Relaxed crystal structures

Mg2ZnN2 (Pnnm), relaxed in HSE06:
{"group": "Pnnm", "cell": {"a": 5.862, "b": 6.427, "c": 3.448}, "sites": [["Mg", "4g", 0.3806, 0.6854, 0], ["Zn", "2c", 0, 0.5, 0], ["N", "4g", 0.2623, 0.3469, 0]]}

Mg2ZnN2 (Cc), relaxed in HSE06:
{"group": "Cc", "cell": {"a": 9.243, "b": 5.34, "c": 5.651, "beta": 123.4}, "sites": [["Zn", "4a", 0.171, 0.5901, 0.799], ["Mg", "4a", 0.8691, 0.5986, 0.7926], ["Mg", "4a", 0.0169, 0.9539, 0.2979], ["N", "4a", 0.1204, 0.7496, 0.1139], ["N", "4a", 0.9074, 0.7507, 0.4762]]}

Na2GeN2 (I-42d), relaxed in HSE06:
{"group": "I-42d", "cell": {"a": 5.453, "c": 8.418}, "sites": [["Na", "8d", 0.5771, 0.25, 0.125], ["Ge", "4a", 0, 0, 0], ["N", "8d", 0.1434, 0.25, 0.125]]}
